Relaxed structures: P63/mmc Be(10-11) on P6/mmm HfB2(10-11)

9 cells of Be(10-11) on 6 of HfB2(10-11), with [5-72-3] along [10-1-2]; the film is strained by +1.8% and −1.8% in the plane and +0.3% along its normal. The learned potential PET-MAD placed the film on the substrate, for up to three pairs of terminations. DFT then relaxed up to 6 Å on each side of the interface, with the rest of the substrate held and the rest of the film rigid, and the same atoms of each slab alone.

The interface (B72Be108Hf36), relaxed in r2SCAN+rVV10:
216
Lattice="0 8.8179 0 -9.3983 0 0 0 0 35.84" pbc="T T F"
B -9.396 2.275 7.052
B -6.264 2.275 7.052
B -3.131 2.275 7.052
B -7.83 6.684 7.052
B -4.697 6.684 7.052
B -1.565 6.684 7.052
Hf -7.831 0.425 7.309
Hf -4.698 0.425 7.309
Hf -1.565 0.425 7.309
Hf -9.397 4.834 7.309
Hf -6.265 4.834 7.309
Hf -3.132 4.834 7.309
B -7.83 2.902 7.532
B -4.697 2.902 7.532
B -1.565 2.902 7.532
B -9.396 7.311 7.532
B -6.264 7.311 7.532
B -3.131 7.311 7.532
B -7.832 4.045 9.062
B -4.699 4.045 9.062
B -1.566 4.045 9.062
B -6.266 8.454 9.062
B -3.133 8.454 9.062
B 0 8.454 9.062
Hf -6.266 2.128 9.448
Hf -3.133 2.128 9.448
Hf -0.001 2.128 9.448
Hf -7.832 6.537 9.448
Hf -4.7 6.537 9.448
Hf -1.567 6.537 9.448
B -7.833 0.213 9.747
B -4.7 0.213 9.747
B -1.567 0.213 9.747
B -6.266 4.622 9.747
B -3.134 4.622 9.747
B -0.001 4.622 9.747
B -7.832 1.327 11.197
B -4.699 1.327 11.197
B -1.566 1.327 11.197
B -6.265 5.736 11.197
B -3.132 5.736 11.197
B 0 5.736 11.197
Hf -7.832 3.816 11.549
Hf -4.699 3.816 11.549
Hf -1.566 3.816 11.549
Hf -6.266 8.225 11.549
Hf -3.133 8.225 11.549
Hf 0 8.225 11.549
B -6.266 1.883 11.897
B -3.133 1.883 11.897
B 0 1.883 11.897
B -7.832 6.292 11.897
B -4.699 6.292 11.897
B -1.566 6.292 11.897
B -6.266 2.996 13.323
B -3.133 2.996 13.323
B 0 2.996 13.323
B -7.832 7.405 13.323
B -4.699 7.405 13.323
B -1.566 7.405 13.323
Hf -7.833 1.073 13.682
Hf -4.697 1.076 13.674
Hf -1.563 1.073 13.68
Hf -6.268 5.484 13.681
Hf -3.129 5.481 13.679
Hf -0.001 5.483 13.685
B -7.83 3.562 14.037
B -4.698 3.555 14.038
B -1.566 3.558 14.037
B -9.397 7.967 14.035
B -6.27 7.97 14.026
B -3.127 7.969 14.029
B -6.263 0.269 15.447
B -3.128 0.27 15.458
B -0.001 0.258 15.473
B -7.833 4.676 15.472
B -4.699 4.662 15.47
B -1.564 4.666 15.476
Hf -6.258 2.748 15.833
Hf -3.125 2.74 15.845
Hf -0.003 2.742 15.831
Hf -1.559 7.147 15.833
Hf -7.827 7.159 15.837
Hf -4.701 7.151 15.802
B -7.835 0.824 16.162
B -4.7 0.836 16.161
B -1.552 0.822 16.185
B -9.396 5.234 16.2
B -6.261 5.228 16.182
B -3.136 5.218 16.166
B -3.145 6.346 17.55
B -4.696 1.949 17.639
B -1.554 1.929 17.632
B -7.84 1.955 17.554
B -6.252 6.379 17.569
B 0 6.35 17.651
Hf -6.253 0.068 17.885
Hf -7.838 4.446 17.923
Hf -1.574 4.414 17.939
Hf -3.138 8.807 17.865
Hf -9.375 0.02 17.959
Hf -4.688 4.453 17.974
B -6.289 2.497 18.336
B -1.582 6.863 18.326
B -4.706 6.958 18.268
B -3.106 2.373 18.386
B -0.008 2.476 18.355
B -7.815 6.903 18.419
Be -7.898 1.798 19.533
Be -6.189 6.323 19.535
Be -3.195 6.358 19.494
Be -9.239 3.701 20.007
Be -0.989 5.843 20.04
Be -1.783 7.947 19.984
Be -2.974 0.982 20.125
Be -3.953 2.912 20.088
Be -6.532 3.68 20.054
Be -4.772 8.332 20.065
Be -7.244 8.424 20.076
Be -5.812 1.535 20.152
Be -1.788 2.74 20.299
Be -8.144 5.654 20.268
Be -0.604 0.826 20.363
Be -4.787 4.925 20.424
Be -9.11 7.617 20.441
Be -2.749 4.599 20.464
Be -4.284 1.337 21.74
Be -6.339 5.215 21.745
Be -3.264 8.23 21.692
Be -8.394 0.338 21.751
Be -0.078 2.341 21.759
Be -5.304 3.277 21.772
Be -1.115 4.282 21.75
Be -2.285 6.253 21.751
Be -7.424 7.167 21.773
Be -7.249 2.207 21.895
Be -5.135 7.035 21.936
Be -6.203 0.192 21.995
Be -2.042 1.279 22.005
Be -8.309 4.158 22.003
Be -9.391 6.142 22.002
Be -3.101 3.252 22.056
Be -1.061 8.111 22.054
Be -4.134 5.147 22.28
Be -0.408 0.878 23.448
Be -5.629 1.827 23.437
Be -7.719 5.744 23.445
Be -1.448 2.831 23.462
Be -6.666 3.773 23.451
Be -2.478 4.796 23.501
Be -3.527 6.786 23.466
Be -8.774 7.705 23.468
Be -4.592 8.7 23.462
Be -7.59 0.772 23.718
Be -8.614 2.74 23.708
Be -0.275 4.718 23.728
Be -6.544 7.622 23.717
Be -2.366 8.643 23.721
Be -3.424 1.766 23.759
Be -4.46 3.688 23.78
Be -5.535 5.691 23.783
Be -1.325 6.667 23.755
Be -5.952 0.403 25.172
Be -1.775 1.383 25.172
Be -6.997 2.363 25.172
Be -2.82 3.343 25.172
Be -8.041 4.322 25.172
Be -3.864 5.302 25.172
Be -9.085 6.282 25.172
Be -4.908 7.262 25.172
Be -0.731 8.242 25.172
Be -3.74 0.33 25.46
Be -8.961 1.31 25.46
Be -4.784 2.289 25.46
Be -0.607 3.269 25.46
Be -5.829 4.249 25.46
Be -1.652 5.229 25.46
Be -6.873 6.208 25.46
Be -2.696 7.188 25.46
Be -7.917 8.168 25.46
Be -7.305 0.936 26.874
Be -3.128 1.915 26.874
Be -8.349 2.895 26.874
Be -4.172 3.875 26.874
Be -9.393 4.855 26.874
Be -5.216 5.835 26.874
Be -1.039 6.814 26.874
Be -6.26 7.794 26.874
Be -2.083 8.774 26.874
Be -5.087 0.863 27.202
Be -0.91 1.843 27.202
Be -6.132 2.823 27.202
Be -1.955 3.802 27.202
Be -7.176 4.782 27.202
Be -2.999 5.762 27.202
Be -8.22 6.742 27.202
Be -4.043 7.721 27.202
Be -9.264 8.701 27.202
Be -3.424 0.495 28.64
Be -8.645 1.475 28.64
Be -4.468 2.455 28.64
Be -0.291 3.434 28.64
Be -5.512 4.414 28.64
Be -1.335 5.394 28.64
Be -6.557 6.374 28.64
Be -2.38 7.353 28.64
Be -7.601 8.333 28.64
Be -1.242 0.403 28.857
Be -6.463 1.383 28.857
Be -2.286 2.363 28.857
Be -7.507 3.342 28.857
Be -3.33 4.322 28.857
Be -8.552 5.302 28.857
Be -4.375 6.282 28.857
Be -0.198 7.261 28.857
Be -5.419 8.241 28.857

The strained slab of P63/mmc Be(10-11) alone (Be108), relaxed in r2SCAN+rVV10:
108
Lattice="0 8.8179 0 -9.3983 0 0 0 0 22.4" pbc="T T F"
Be -2.865 0.779 6.793
Be -8.086 1.759 6.793
Be -3.909 2.739 6.793
Be -9.13 3.719 6.793
Be -4.953 4.699 6.793
Be -0.776 5.678 6.793
Be -5.997 6.658 6.793
Be -1.82 7.638 6.793
Be -7.042 8.618 6.793
Be -0.7 0.685 7.003
Be -5.922 1.665 7.003
Be -1.744 2.645 7.003
Be -6.966 3.625 7.003
Be -2.789 4.604 7.003
Be -8.01 5.584 7.003
Be -3.833 6.564 7.003
Be -9.054 7.544 7.003
Be -4.877 8.524 7.003
Be -8.434 0.324 8.446
Be -4.257 1.303 8.446
Be -0.08 2.283 8.446
Be -5.301 3.263 8.446
Be -1.124 4.243 8.446
Be -6.345 5.223 8.446
Be -2.168 6.202 8.446
Be -7.389 7.182 8.446
Be -3.212 8.162 8.446
Be -6.226 0.256 8.78
Be -2.049 1.236 8.78
Be -7.27 2.215 8.78
Be -3.094 3.195 8.78
Be -8.315 4.175 8.78
Be -4.138 5.154 8.78
Be -9.359 6.134 8.78
Be -5.182 7.114 8.78
Be -1.005 8.094 8.78
Be -0.392 0.863 10.187
Be -5.614 1.843 10.187
Be -1.437 2.823 10.187
Be -6.658 3.803 10.187
Be -2.481 4.782 10.187
Be -7.702 5.762 10.187
Be -3.525 6.742 10.187
Be -8.746 7.721 10.187
Be -4.569 8.701 10.187
Be -7.579 0.781 10.484
Be -3.401 1.761 10.484
Be -8.623 2.74 10.484
Be -4.446 3.72 10.484
Be -0.269 4.7 10.484
Be -5.49 5.68 10.484
Be -1.313 6.659 10.484
Be -6.534 7.639 10.484
Be -2.357 8.619 10.484
Be -5.939 0.402 11.907
Be -1.762 1.382 11.907
Be -6.983 2.361 11.907
Be -2.806 3.341 11.907
Be -8.027 4.321 11.907
Be -3.85 5.301 11.907
Be -9.071 6.28 11.907
Be -4.894 7.26 11.907
Be -0.717 8.24 11.907
Be -3.726 0.328 12.195
Be -8.947 1.308 12.195
Be -4.771 2.288 12.195
Be -0.593 3.268 12.195
Be -5.815 4.247 12.195
Be -1.638 5.227 12.195
Be -6.859 6.207 12.195
Be -2.682 7.187 12.195
Be -7.903 8.166 12.195
Be -7.291 0.934 13.608
Be -3.114 1.914 13.608
Be -8.335 2.894 13.608
Be -4.158 3.873 13.608
Be -9.379 4.853 13.608
Be -5.202 5.833 13.608
Be -1.025 6.813 13.608
Be -6.247 7.793 13.608
Be -2.069 8.772 13.608
Be -5.074 0.862 13.937
Be -0.896 1.841 13.937
Be -6.118 2.821 13.937
Be -1.941 3.801 13.937
Be -7.162 4.781 13.937
Be -2.985 5.76 13.937
Be -8.206 6.74 13.937
Be -4.029 7.72 13.937
Be -9.251 8.7 13.937
Be -3.41 0.493 15.374
Be -8.631 1.473 15.374
Be -4.454 2.453 15.374
Be -0.277 3.433 15.374
Be -5.498 4.412 15.374
Be -1.321 5.392 15.374
Be -6.543 6.372 15.374
Be -2.366 7.352 15.374
Be -7.587 8.332 15.374
Be -1.228 0.402 15.592
Be -6.449 1.381 15.592
Be -2.272 2.361 15.592
Be -7.493 3.341 15.592
Be -3.316 4.321 15.592
Be -8.538 5.301 15.592
Be -4.361 6.28 15.592
Be -0.184 7.26 15.592
Be -5.405 8.24 15.592
